Relaxed structures from a DFT study of an N vacancy near the interface of Si3N4 on the polar faces of GaN

They can include metastable forms and reference structures, such as a clean host or a free molecule. Learned potentials proposed many of the starting structures, and made any amorphous part.

A reaction's end (Ga75H22N145Si50, charge +2), relaxed in r2SCAN:
292
Lattice="11.4786 0 0 -0.4415 11.4701 0 -0.2932 -0.2245 23.9293" pbc="T T T"
H 7.22 10.313 0.014
N 10.15 1.235 0.443
N 0.022 6.634 0.544
N 9.174 4.406 0.682
N 6.986 1.967 0.796
N 3.824 2.719 0.848
N 0.752 3.571 0.849
N 6.124 4.988 0.756
N 2.159 8.866 0.818
N 10.529 9.64 0.772
N 4.297 11.091 0.778
N 1.673 0.437 0.859
N 8.292 7.361 0.917
N 5.256 8.083 0.881
N 3.044 5.787 1.002
N 7.406 10.409 1.003
Ga 8.733 2.5 1.229
Ga 0.38 1.673 1.334
Ga 2.563 4.077 1.338
Ga 10.117 7.849 1.333
Ga 9.218 10.973 1.297
Ga 6.52 0.274 1.436
Ga 3.371 0.884 1.431
Ga 5.698 3.182 1.38
Ga 10.928 4.898 1.391
Ga 7.839 5.568 1.444
Ga 4.781 6.273 1.407
Ga 1.745 7.062 1.363
Ga 0.825 10.182 1.374
Ga 6.992 8.623 1.543
Ga 3.911 9.34 1.48
N 0.336 1.737 3.342
N 8.795 2.507 3.26
N 10.926 4.861 3.325
N 1.664 7.129 3.347
N 10.095 7.854 3.301
N 9.211 10.935 3.286
N 6.527 0.199 3.394
N 3.47 0.924 3.39
N 5.666 3.27 3.351
N 7.858 5.559 3.369
N 4.831 6.335 3.38
N 3.902 9.358 3.403
N 0.801 10.138 3.354
N 7 8.62 3.451
N 2.525 4.006 3.558
Ga 7.024 1.989 3.947
Ga 3.04 5.937 3.934
Ga 1.675 0.452 3.979
Ga 10.06 1.219 3.984
Ga 4.002 2.633 4.007
Ga 0.63 3.497 3.97
Ga 9.167 4.273 3.971
Ga 6.101 5.039 4.024
Ga -0.071 6.626 4.015
Ga 8.344 7.343 4.009
Ga 2.111 8.897 4.023
Ga 10.519 9.65 3.97
Ga 7.451 10.429 3.999
Ga 5.241 8.105 4.057
Ga 4.352 11.136 4.053
H 2.572 3.971 4.584
N 10.09 1.226 5.947
N 7.001 1.988 5.918
N 9.228 4.265 5.92
N 3.018 5.806 5.923
N 8.345 7.344 5.948
N 10.529 9.641 5.929
N 1.682 0.483 5.951
N 3.886 2.75 5.961
N 6.12 5.033 5.959
N -0.056 6.56 5.954
N 5.225 8.102 5.986
N 2.127 8.886 5.966
N 7.453 10.418 5.95
N 4.337 11.166 5.992
Ga 6.558 0.206 6.605
Ga 3.445 0.959 6.639
Ga 0.355 1.694 6.642
Ga 8.754 2.49 6.591
Ga 5.694 3.248 6.605
Ga 11 4.76 6.564
Ga 7.894 5.56 6.57
Ga 4.806 6.315 6.608
Ga 1.709 7.098 6.601
Ga 10.099 7.871 6.607
Ga 7.008 8.629 6.583
Ga 3.894 9.376 6.622
Ga 0.799 10.15 6.63
Ga 9.21 10.896 6.619
Ga 2.688 4.071 6.711
N 8.758 2.494 8.53
N 5.666 3.236 8.54
N 11.012 4.772 8.506
N 7.887 5.562 8.496
N 4.791 6.286 8.543
N 1.724 7.089 8.53
N 10.116 7.899 8.545
N 7.001 8.627 8.517
N 6.549 0.194 8.557
N 3.448 0.968 8.576
N 0.391 1.739 8.582
N 2.583 4.02 8.591
N 3.894 9.357 8.55
N 0.816 10.152 8.586
N 9.218 10.907 8.567
Ga 9.21 4.295 9.126
Ga -0.048 6.598 9.138
Ga 8.338 7.354 9.129
Ga 10.077 1.223 9.205
Ga 6.995 1.975 9.201
Ga 6.135 5.016 9.171
Ga 3.023 5.827 9.232
Ga 5.24 8.086 9.152
Ga 2.137 8.864 9.234
Ga 7.444 10.396 9.2
Ga 4.324 11.137 9.191
Ga 1.714 0.436 9.296
Ga 3.918 2.731 9.254
Ga 0.828 3.511 9.273
Ga 10.548 9.677 9.299
N 9.21 4.338 11.041
N -0.054 6.626 11.049
N 8.349 7.375 11.034
N 10.069 1.24 11.132
N 6.147 4.98 11.111
N 5.249 8.044 11.077
N 4.279 11.092 11.116
N 6.998 1.961 11.156
N 3.902 2.752 11.185
N 0.833 3.523 11.243
N 3.011 5.8 11.155
N 2.149 8.83 11.179
N 7.431 10.395 11.158
N 1.714 0.424 11.255
N 10.556 9.739 11.316
Ga 6.477 0.156 11.727
Ga 8.78 2.564 11.703
Ga 10.965 4.866 11.669
Ga 7.879 5.621 11.721
Ga 4.807 6.25 11.72
Ga 10.096 7.892 11.737
Ga 7.003 8.585 11.711
Ga 5.676 3.214 11.797
Ga 1.677 7.05 11.828
Ga 3.936 9.28 11.764
Ga 3.484 0.954 11.884
Ga 0.354 1.703 11.863
Ga 2.611 4.049 11.944
Ga 9.128 10.997 11.884
Ga 0.931 10.098 12.023
H 0.217 1.506 13.396
H 3.692 1.093 13.451
N 8.954 2.947 13.549
N 6.108 0.006 13.556
N 10.8 5.194 13.59
N 8.089 5.771 13.631
N 5.022 6.096 13.607
N 10.004 7.814 13.629
N 6.989 8.278 13.594
N 1.407 7.121 13.741
N 4.064 8.678 13.744
N 2.959 4.272 13.807
N 9.036 -0.016 13.929
N 5.588 3.127 13.876
H -0.009 4.529 14.015
N 1.569 9.809 13.956
H 6.56 3.383 14.096
Si 9.155 4.568 14.088
H 4.268 9.613 14.133
Si 8.407 7.415 14.153
Si 5.502 7.606 14.202
Si -0.212 6.832 14.272
Si 4.564 4.645 14.369
H 0.456 2.653 14.463
Si 2.388 8.33 14.486
H 9.334 10.959 14.485
Si 5.629 1.331 14.605
Si 6.97 11.163 14.621
Si 8.85 1.709 14.714
N 0.557 3.398 15.155
N 7.277 1.364 15.292
Si 2.181 3.899 15.276
Si 0.899 10.593 15.253
N 1.528 0.8 15.508
N 10.674 10.639 15.676
N 9.208 4.32 15.753
N 4.668 0.457 15.911
N 10.107 1.83 15.91
N 3.376 2.733 15.855
N 5.698 7.641 15.91
N 8.474 7.851 15.857
N 6.595 10.164 15.929
N -0.382 6.782 16.019
N 4.717 4.827 16.097
Si 10.62 3.454 16.18
N 2.81 8.036 16.171
Si -0.095 0.798 16.284
Si 3.027 1.171 16.284
H 9.04 5.107 16.367
N 1.959 5.248 16.403
Si 7.044 8.578 16.445
Si 9.809 7.576 16.9
Si 4.38 7.92 16.905
N 1.292 10.02 16.894
Si 5.277 10.854 16.922
Si 4.545 3.335 16.991
H 6.435 2.06 17.079
Si 3.453 5.386 17.209
Si 0.507 5.745 17.157
Si -0.361 10.187 17.296
N 4.253 9.57 17.536
N 11.079 4.202 17.622
Si 2.515 9.162 17.603
N 5.704 2.356 17.732
H 6.809 6.035 17.843
N 2.601 1.342 17.934
N 10.307 8.906 17.943
N -0.14 0.306 18.006
N 9.399 6.425 18.091
N 4.066 6.692 18.108
N 6.861 0.109 18.177
N 3.502 3.995 18.209
N 7.091 8.756 18.158
H 2.051 0.6 18.341
H 8.754 2.13 18.634
N 0.608 6.738 18.596
Si 7.928 5.982 18.796
Si 2.669 2.724 18.939
Si 7.378 10.348 18.883
N 9.643 2.196 19.126
Si 10.066 3.877 19.057
Si 5.928 1.261 19.154
N 8.357 4.417 19.342
N 2.111 8.845 19.34
Si 10.363 0.673 19.412
Si 10.567 6.503 19.374
N 8.983 10.661 19.51
Si 10.115 9.287 19.645
Si 6.503 8.115 19.719
Si 4.277 6.272 19.829
Si 1.609 7.263 19.941
N 4.982 -0.07 19.962
N 1.292 3.02 19.97
N 3.792 2.301 20.148
N 10.928 4.971 20.089
N 5.428 4.896 20.186
N 2.566 5.854 20.284
N 7.499 6.851 20.253
N 9.903 7.762 20.324
N 4.896 7.916 20.281
N 6.641 9.744 20.321
N 6.394 2.465 20.38
Si 7.112 4.029 20.431
N 2.142 0.311 20.518
Si 1.129 4.65 20.61
N -0.026 9.879 20.607
Si 1.717 10.055 20.585
Si 3.775 0.734 20.797
Si 4.892 3.36 20.758
Si 4.785 9.726 20.802
N 10.987 0.932 21.138
Si 1.129 1.59 21.051
H -0.388 10.689 21.125
Si 8.692 7.37 21.467
H 0.167 8.232 21.527
N 0.708 7.367 21.573
N 3.139 9.867 21.683
Si 7.264 10.084 21.915
N 8.362 0.28 22.146
N 7.359 4.298 22.176
N 0.782 4.828 22.336
N 8.208 8.738 22.335
N 4.511 3.635 22.426
N 9.545 6.023 22.369
N 5.534 10.137 22.413
H 7.553 0.827 22.463
N 4.075 0.93 22.483
Si 9.8 1.252 22.476
N 10.118 3.031 22.53
N 1.665 2.292 22.55
H 5.486 6.131 22.567
Si -0.168 6.237 22.632
Si 8.963 4.399 22.827
Si 5.785 4.729 22.923
Si 4.052 10.814 22.949
Si 3.424 2.397 23.03
Si 0.365 3.347 23.029
H 1.922 8.642 23.724
H 10.16 9.395 23.679
H 7.948 7.301 23.834
H 5.006 7.92 23.79

A reaction's end (Ga75H22N145Si50, charge +2), relaxed in r2SCAN:
292
Lattice="11.4786 0 0 -0.4415 11.4701 0 -0.2932 -0.2245 23.9293" pbc="T T T"
H 7.164 10.286 0.012
N 10.15 1.227 0.432
N 0.029 6.624 0.546
N 9.176 4.403 0.681
N 6.979 1.966 0.803
N 3.83 2.711 0.838
N 0.754 3.564 0.836
N 6.125 4.981 0.762
N 2.163 8.851 0.823
N 10.54 9.623 0.76
N 4.298 11.088 0.78
N 1.687 0.422 0.856
N 3.052 5.774 0.89
N 8.298 7.352 0.924
N 5.256 8.073 0.888
N 7.394 10.395 0.992
Ga 8.725 2.501 1.203
Ga 9.212 10.947 1.237
Ga 0.399 1.669 1.295
Ga 10.128 7.831 1.327
Ga 6.516 0.27 1.432
Ga 3.379 0.897 1.441
Ga 5.681 3.177 1.393
Ga 2.581 4.079 1.435
Ga 10.937 4.883 1.385
Ga 7.836 5.558 1.446
Ga 4.754 6.259 1.404
Ga 1.775 7.03 1.355
Ga 0.837 10.169 1.369
Ga 6.989 8.607 1.545
Ga 3.912 9.335 1.479
N 0.35 1.729 3.33
N 8.783 2.498 3.253
N 10.951 4.829 3.335
N 10.104 7.835 3.303
N 9.207 10.894 3.252
N 6.527 0.193 3.395
N 3.471 0.945 3.402
N 5.641 3.261 3.367
N 2.557 3.997 3.42
N 7.869 5.544 3.376
N 4.808 6.312 3.385
N 1.687 7.087 3.351
N 3.904 9.359 3.404
N 0.811 10.12 3.355
N 6.995 8.604 3.456
Ga 10.06 1.182 3.825
Ga 0.786 3.51 3.843
Ga 6.995 1.992 3.938
Ga 10.532 9.63 3.947
Ga 1.689 0.44 3.968
Ga 3.898 2.723 4.021
Ga 9.189 4.262 3.962
Ga 6.095 5.028 4.013
Ga 3.02 5.813 3.969
Ga -0.052 6.603 4.005
Ga 8.347 7.331 4.002
Ga 5.221 8.079 4.047
Ga 2.121 8.86 4.013
Ga 7.439 10.416 3.978
Ga 4.341 11.148 4.044
H 10.376 2.324 5.543
N 10.145 1.383 5.902
N 6.974 1.987 5.922
N 9.235 4.252 5.93
N 3.008 5.789 5.943
N 8.351 7.35 5.946
N 10.537 9.66 5.919
N 7.469 10.437 5.94
N 1.705 0.469 5.953
N 3.875 2.743 5.975
N 6.122 5.031 5.958
N -0.057 6.556 5.956
N 5.226 8.094 5.984
N 2.126 8.877 5.964
N 4.348 11.151 5.99
Ga 6.55 0.206 6.607
Ga 3.475 0.953 6.633
Ga 5.653 3.257 6.601
Ga 2.602 4.032 6.637
Ga 10.992 4.779 6.609
Ga 7.886 5.569 6.566
Ga 4.791 6.3 6.604
Ga 1.717 7.09 6.6
Ga 10.106 7.865 6.604
Ga 7 8.621 6.574
Ga 3.895 9.367 6.617
Ga 0.819 10.149 6.633
Ga 9.2 10.814 6.64
Ga 0.525 1.758 6.714
Ga 8.642 2.536 6.66
N 5.664 3.24 8.543
N 11.006 4.782 8.538
N 7.887 5.569 8.494
N 4.793 6.29 8.541
N 1.722 7.092 8.532
N 10.116 7.913 8.542
N 7.005 8.637 8.51
N 3.896 9.358 8.548
N 6.55 0.199 8.558
N 3.451 0.967 8.578
N 0.405 1.741 8.626
N 8.748 2.503 8.563
N 2.573 4.02 8.567
N 0.821 10.155 8.59
N 9.225 10.931 8.551
Ga 9.206 4.314 9.15
Ga -0.045 6.611 9.149
Ga 8.338 7.361 9.128
Ga 5.24 8.087 9.148
Ga 10.085 1.24 9.215
Ga 6.974 1.978 9.222
Ga 3.904 2.745 9.241
Ga 6.132 5.021 9.17
Ga 3.021 5.815 9.215
Ga 2.143 8.861 9.236
Ga 7.44 10.404 9.203
Ga 4.323 11.136 9.193
Ga 1.73 0.43 9.319
Ga 0.843 3.529 9.296
Ga 10.559 9.684 9.305
N 8.35 7.38 11.032
N 10.067 1.245 11.136
N 9.206 4.345 11.056
N 6.148 4.985 11.11
N 3.01 5.802 11.146
N -0.055 6.634 11.056
N 5.251 8.049 11.074
N 4.281 11.095 11.118
N 6.994 1.964 11.168
N 3.899 2.757 11.18
N 2.151 8.834 11.18
N 7.437 10.4 11.155
N 1.719 0.426 11.272
N 0.832 3.53 11.261
N 10.556 9.747 11.314
Ga 6.478 0.157 11.733
Ga 8.777 2.569 11.712
Ga 10.964 4.874 11.68
Ga 7.874 5.629 11.73
Ga 4.804 6.254 11.716
Ga 10.095 7.899 11.741
Ga 7.003 8.589 11.711
Ga 5.67 3.221 11.801
Ga 1.681 7.052 11.828
Ga 3.938 9.282 11.767
Ga 3.492 0.962 11.888
Ga 0.354 1.707 11.873
Ga 2.614 4.056 11.948
Ga 9.129 11.004 11.896
Ga 0.937 10.1 12.033
H 0.206 1.501 13.402
H 3.715 1.107 13.455
N 6.11 0.002 13.557
N 8.955 2.953 13.554
N 10.799 5.202 13.596
N 8.089 5.778 13.636
N 5.023 6.102 13.604
N 10.005 7.823 13.63
N 6.991 8.284 13.592
N 1.408 7.125 13.74
N 4.067 8.682 13.743
N 2.962 4.279 13.807
N 9.04 -0.013 13.929
N 5.59 3.132 13.873
H -0.01 4.537 14.022
N 1.572 9.812 13.956
H 6.562 3.385 14.093
Si 9.155 4.575 14.094
H 4.27 9.617 14.133
Si 8.408 7.423 14.156
Si 5.504 7.61 14.201
Si -0.211 6.839 14.275
Si 4.567 4.651 14.369
H 0.458 2.655 14.463
Si 2.391 8.332 14.488
H 9.338 10.963 14.487
Si 5.625 1.33 14.602
Si 6.973 11.165 14.624
Si 8.85 1.714 14.717
N 0.558 3.402 15.153
N 7.277 1.367 15.289
Si 2.183 3.903 15.277
Si 0.902 10.597 15.253
N 1.53 0.804 15.503
N 10.676 10.641 15.673
N 9.208 4.323 15.757
N 4.669 0.458 15.908
N 10.11 1.834 15.909
N 3.378 2.736 15.851
N 5.701 7.644 15.908
N 8.476 7.857 15.858
N 6.598 10.167 15.93
N -0.38 6.787 16.019
N 4.72 4.831 16.095
Si 10.622 3.457 16.181
N 2.812 8.038 16.17
Si -0.092 0.8 16.283
Si 3.029 1.174 16.281
H 9.042 5.108 16.374
N 1.961 5.253 16.401
Si 7.046 8.582 16.448
Si 9.811 7.58 16.902
Si 4.382 7.923 16.906
N 1.294 10.022 16.892
Si 5.279 10.858 16.924
Si 4.548 3.338 16.989
H 6.44 2.064 17.079
Si 3.455 5.39 17.209
Si 0.508 5.749 17.158
Si -0.359 10.19 17.295
N 4.254 9.573 17.533
N 11.082 4.206 17.62
Si 2.517 9.165 17.604
N 5.706 2.358 17.729
H 6.81 6.04 17.844
N 2.6 1.345 17.929
N 10.309 8.91 17.942
N -0.137 0.309 18.002
N 9.4 6.428 18.091
N 4.069 6.695 18.107
N 6.862 0.112 18.176
N 3.503 3.998 18.204
N 7.092 8.758 18.158
H 2.053 0.604 18.34
H 8.748 2.135 18.643
N 0.609 6.742 18.594
Si 7.929 5.986 18.798
Si 2.674 2.726 18.936
Si 7.379 10.352 18.883
N 9.645 2.199 19.12
Si 10.066 3.881 19.055
Si 5.925 1.265 19.155
N 8.358 4.42 19.341
N 2.112 8.847 19.338
Si 10.364 0.677 19.408
Si 10.568 6.506 19.374
N 8.985 10.664 19.505
Si 10.117 9.29 19.645
Si 6.505 8.117 19.721
Si 4.28 6.273 19.829
Si 1.611 7.265 19.942
N 4.983 -0.072 19.959
N 1.299 3.023 19.966
N 3.805 2.298 20.133
N 10.93 4.973 20.084
N 5.431 4.897 20.18
N 2.568 5.855 20.278
N 7.501 6.855 20.254
N 9.904 7.766 20.322
N 4.897 7.918 20.279
N 6.644 9.747 20.321
N 6.4 2.466 20.378
Si 7.114 4.032 20.433
N 2.145 0.313 20.511
Si 1.132 4.652 20.607
N -0.024 9.882 20.606
Si 1.72 10.058 20.584
Si 3.778 0.735 20.795
Si 4.895 3.361 20.757
Si 4.785 9.727 20.803
Si 1.132 1.593 21.047
N 10.99 0.935 21.129
H -0.385 10.693 21.121
Si 8.695 7.373 21.469
H 0.168 8.234 21.526
N 0.709 7.369 21.571
N 3.14 9.868 21.682
Si 7.264 10.088 21.915
N 8.361 0.286 22.135
N 7.36 4.299 22.177
N 0.781 4.828 22.326
N 8.211 8.744 22.335
H 7.55 0.839 22.434
N 4.513 3.634 22.42
N 9.547 6.027 22.37
N 5.535 10.141 22.413
N 4.075 0.933 22.478
Si 9.8 1.261 22.46
N 1.667 2.29 22.544
N 10.117 3.034 22.52
H 5.491 6.128 22.571
Si -0.162 6.235 22.633
Si 8.965 4.4 22.823
Si 5.783 4.726 22.931
Si 4.05 10.819 22.95
Si 3.425 2.401 23.036
Si 0.377 3.35 23.029
H 1.928 8.622 23.729
H 10.188 9.365 23.666
H 7.95 7.286 23.841
H 5.003 7.903 23.797

A reaction's end (Ga75H22N145Si50, charge +2), relaxed in r2SCAN:
292
Lattice="11.4786 0 0 -0.4415 11.4701 0 -0.2932 -0.2245 23.9293" pbc="T T T"
H 7.224 10.325 0.021
N 10.148 1.242 0.443
N 0.029 6.648 0.536
N 9.175 4.416 0.682
N 6.98 1.978 0.807
N 3.829 2.724 0.837
N 0.754 3.577 0.835
N 6.117 4.994 0.751
N 2.16 8.874 0.824
N 10.532 9.651 0.777
N 4.295 11.103 0.782
N 1.675 0.448 0.876
N 3.049 5.791 0.884
N 8.297 7.38 0.912
N 5.257 8.092 0.887
N 7.407 10.42 1.01
Ga 8.729 2.503 1.209
Ga 0.384 1.691 1.327
Ga 1.775 7.051 1.349
Ga 10.127 7.856 1.324
Ga 9.221 10.983 1.298
Ga 6.515 0.282 1.436
Ga 3.374 0.912 1.445
Ga 5.679 3.188 1.388
Ga 2.58 4.094 1.431
Ga 10.947 4.91 1.363
Ga 7.826 5.588 1.408
Ga 4.752 6.278 1.395
Ga 0.832 10.189 1.377
Ga 6.989 8.632 1.545
Ga 3.911 9.351 1.481
N 8.784 2.517 3.261
N 10.955 4.863 3.31
N 7.848 5.581 3.349
N 1.689 7.108 3.344
N 10.103 7.857 3.3
N 9.214 10.947 3.295
N 6.525 0.206 3.399
N 3.466 0.959 3.406
N 0.34 1.761 3.358
N 5.636 3.27 3.365
N 2.557 4.018 3.416
N 4.808 6.328 3.378
N 3.906 9.373 3.405
N 0.807 10.136 3.361
N 6.997 8.624 3.457
Ga 9.173 4.312 3.83
Ga 6.995 2.003 3.936
Ga 0.785 3.54 3.851
Ga 1.679 0.459 3.972
Ga 10.066 1.236 3.973
Ga 3.89 2.736 4.02
Ga 6.084 5.036 3.994
Ga 3.021 5.832 3.962
Ga -0.048 6.631 4
Ga 8.349 7.356 3.989
Ga 5.224 8.095 4.046
Ga 2.121 8.88 4.011
Ga 10.526 9.655 3.965
Ga 7.446 10.437 3.995
Ga 4.337 11.163 4.047
H 9.956 3.38 5.55
N 6.968 1.975 5.923
N 9.375 4.171 5.868
N 6.132 5.012 5.944
N 3.023 5.804 5.937
N 8.365 7.315 5.937
N 10.53 9.637 5.93
N 1.671 0.483 5.956
N 10.079 1.245 5.962
N 3.861 2.752 5.975
N -0.033 6.576 5.951
N 5.231 8.091 5.983
N 2.134 8.893 5.961
N 7.456 10.412 5.953
N 4.327 11.162 5.993
Ga 6.536 0.181 6.607
Ga 3.44 0.963 6.635
Ga 5.649 3.238 6.603
Ga 2.591 4.049 6.63
Ga 11.178 4.789 6.62
Ga 7.831 5.598 6.582
Ga 4.792 6.302 6.601
Ga 1.737 7.113 6.598
Ga 10.118 7.864 6.609
Ga 7.007 8.621 6.575
Ga 3.899 9.372 6.616
Ga 0.806 10.146 6.629
Ga 9.215 10.88 6.62
Ga 0.357 1.669 6.683
Ga 8.66 2.371 6.686
N 5.664 3.226 8.541
N 11.024 4.776 8.538
N 7.904 5.538 8.477
N 4.802 6.275 8.537
N 1.73 7.086 8.529
N 10.122 7.893 8.545
N 7.009 8.612 8.51
N 3.9 9.348 8.547
N 6.55 0.184 8.56
N 3.446 0.96 8.578
N 0.387 1.729 8.61
N 8.749 2.479 8.575
N 2.574 4.013 8.563
N 0.819 10.145 8.589
N 9.22 10.901 8.569
Ga 9.228 4.288 9.134
Ga 8.349 7.348 9.128
Ga 5.242 8.075 9.147
Ga 10.084 1.204 9.235
Ga 6.969 1.962 9.229
Ga 3.901 2.735 9.239
Ga 6.133 5 9.172
Ga 3.024 5.805 9.214
Ga -0.035 6.604 9.155
Ga 2.144 8.858 9.236
Ga 7.446 10.385 9.203
Ga 4.32 11.129 9.192
Ga 1.72 0.425 9.307
Ga 0.847 3.505 9.291
Ga 10.553 9.672 9.304
N 9.212 4.332 11.043
N 8.351 7.364 11.029
N 6.152 4.973 11.107
N 3.013 5.792 11.145
N -0.05 6.623 11.059
N 5.251 8.038 11.072
N 4.279 11.085 11.118
N 10.067 1.231 11.152
N 6.993 1.953 11.171
N 3.9 2.748 11.178
N 2.151 8.825 11.18
N 7.433 10.386 11.159
N 1.715 0.417 11.265
N 0.834 3.515 11.257
N 10.557 9.733 11.318
Ga 6.477 0.143 11.734
Ga 8.778 2.559 11.712
Ga 10.968 4.861 11.677
Ga 7.88 5.614 11.727
Ga 4.807 6.244 11.715
Ga 10.098 7.887 11.741
Ga 7.003 8.576 11.709
Ga 5.669 3.209 11.803
Ga 1.685 7.043 11.829
Ga 3.938 9.273 11.766
Ga 3.487 0.951 11.883
Ga 0.356 1.696 11.878
Ga 2.614 4.045 11.947
Ga 9.127 10.987 11.901
Ga 0.935 10.09 12.03
H 0.216 1.495 13.408
H 3.703 1.093 13.451
N 6.109 -0.003 13.56
N 8.954 2.946 13.553
N 10.8 5.193 13.594
N 8.089 5.769 13.632
N 5.025 6.094 13.602
N 10.004 7.813 13.63
N 6.991 8.274 13.59
N 1.409 7.118 13.741
N 4.066 8.675 13.742
N 2.961 4.273 13.806
N 9.039 -0.021 13.932
N 5.59 3.127 13.873
H -0.01 4.527 14.02
N 1.57 9.806 13.955
H 6.562 3.38 14.094
Si 9.156 4.567 14.094
H 4.269 9.611 14.13
Si 8.407 7.414 14.156
Si 5.503 7.603 14.201
Si -0.211 6.831 14.274
Si 4.566 4.645 14.368
H 0.459 2.649 14.465
Si 2.39 8.327 14.487
H 9.337 10.956 14.491
Si 5.626 1.326 14.604
Si 6.972 11.16 14.625
Si 8.851 1.708 14.717
N 0.559 3.397 15.154
N 7.277 1.362 15.289
Si 2.183 3.9 15.276
Si 0.901 10.592 15.252
N 1.531 0.799 15.503
N 10.676 10.638 15.673
N 9.208 4.318 15.757
N 4.669 0.455 15.909
N 10.11 1.829 15.908
N 3.379 2.733 15.851
N 5.699 7.64 15.908
N 8.474 7.851 15.857
N 6.598 10.162 15.931
N -0.381 6.782 16.017
N 4.72 4.828 16.094
Si 10.623 3.453 16.181
N 2.811 8.035 16.17
Si -0.091 0.797 16.283
Si 3.029 1.171 16.281
H 9.043 5.103 16.373
N 1.961 5.25 16.4
Si 7.045 8.577 16.448
Si 9.81 7.577 16.901
Si 4.381 7.92 16.904
N 1.294 10.019 16.891
Si 5.279 10.854 16.924
Si 4.547 3.335 16.989
H 6.439 2.061 17.08
Si 3.454 5.388 17.207
Si 0.508 5.746 17.157
Si -0.359 10.187 17.295
N 4.254 9.57 17.533
N 11.082 4.204 17.62
Si 2.516 9.163 17.604
N 5.705 2.356 17.729
H 6.811 6.038 17.842
N 2.597 1.344 17.928
N 10.307 8.908 17.941
N -0.138 0.306 18.003
N 9.4 6.426 18.09
N 4.069 6.693 18.106
N 6.859 0.11 18.177
N 3.502 3.996 18.203
N 7.09 8.756 18.159
H 2.047 0.603 18.337
N 0.609 6.742 18.592
H 8.744 2.134 18.652
Si 7.929 5.984 18.797
Si 2.672 2.724 18.934
Si 7.377 10.35 18.884
N 9.645 2.198 19.12
Si 10.065 3.88 19.055
Si 5.922 1.263 19.156
N 8.358 4.419 19.34
N 2.112 8.847 19.338
Si 10.363 0.676 19.409
Si 10.569 6.506 19.373
N 8.983 10.663 19.505
Si 10.115 9.29 19.643
Si 6.503 8.116 19.722
Si 4.278 6.272 19.828
Si 1.611 7.265 19.939
N 4.981 -0.074 19.96
N 1.298 3.022 19.967
N 3.806 2.295 20.128
N 10.93 4.973 20.083
N 5.431 4.896 20.178
N 2.567 5.855 20.276
N 7.499 6.853 20.253
N 9.902 7.765 20.321
N 4.896 7.917 20.28
N 6.642 9.746 20.323
N 6.4 2.464 20.379
Si 7.113 4.031 20.431
N 2.143 0.313 20.512
Si 1.131 4.652 20.606
N -0.026 9.882 20.603
Si 1.718 10.058 20.584
Si 3.776 0.734 20.795
Si 4.895 3.359 20.753
Si 4.783 9.727 20.806
Si 1.13 1.593 21.048
N 10.988 0.934 21.133
H -0.387 10.693 21.119
Si 8.693 7.372 21.467
H 0.169 8.236 21.52
N 0.709 7.371 21.564
N 3.138 9.871 21.685
Si 7.261 10.087 21.917
N 8.363 0.283 22.142
N 7.358 4.302 22.175
N 0.779 4.831 22.325
N 8.208 8.741 22.335
H 7.551 0.836 22.442
N 4.509 3.638 22.414
N 9.547 6.027 22.366
N 5.533 10.142 22.415
N 4.073 0.937 22.477
Si 9.8 1.261 22.468
N 1.666 2.293 22.544
N 10.114 3.036 22.521
H 5.485 6.135 22.559
Si -0.162 6.242 22.627
Si 8.964 4.402 22.819
Si 5.776 4.733 22.919
Si 3.422 2.405 23.034
Si 0.376 3.353 23.029
Si 4.05 10.825 22.952
H 1.926 8.65 23.73
H 10.167 9.41 23.683
H 7.952 7.339 23.831
H 5.006 7.927 23.796
